Relaxed crystal structures

TeO2 (P-3m1), relaxed in r2SCAN:
{"group": "P-3m1", "cell": {"a": 3.458, "c": 4.528}, "sites": [["Te", "1a", 0, 0, 0], ["O", "2d", "1/3", "2/3", 0.2135]]}

TeO2 (P42/mnm), relaxed in r2SCAN:
{"group": "P4_2/mnm", "cell": {"a": 5.047, "c": 3.408}, "sites": [["Te", "2a", 0, 0, 0], ["O", "4f", 0.3022, 0.3022, 0]]}

TeO2 (Fm-3m), relaxed in r2SCAN:
{"group": "Fm-3m", "cell": {"a": 5.335}, "sites": [["Te", "4a", 0, 0, 0], ["O", "8c", 0.25, 0.25, 0.25]]}

TeO2 (Pa-3), relaxed in r2SCAN:
{"group": "Pa-3", "cell": {"a": 5.391}, "sites": [["Te", "4a", 0, 0, 0], ["O", "8c", 0.3398, 0.3398, 0.3398]]}

TeO2 (P3221), relaxed in r2SCAN:
{"group": "P3_221", "cell": {"a": 5.599, "c": 6.175}, "sites": [["Te", "3a", 0.6661, 0, "2/3"], ["O", "6c", 0.5064, 0.1036, 0.8834]]}

TeO (P42/mmc), relaxed in r2SCAN:
{"group": "P4_2/mmc", "cell": {"a": 3.656, "c": 5.632}, "sites": [["Te", "2c", 0, 0.5, 0], ["O", "2e", 0, 0, 0.25]]}
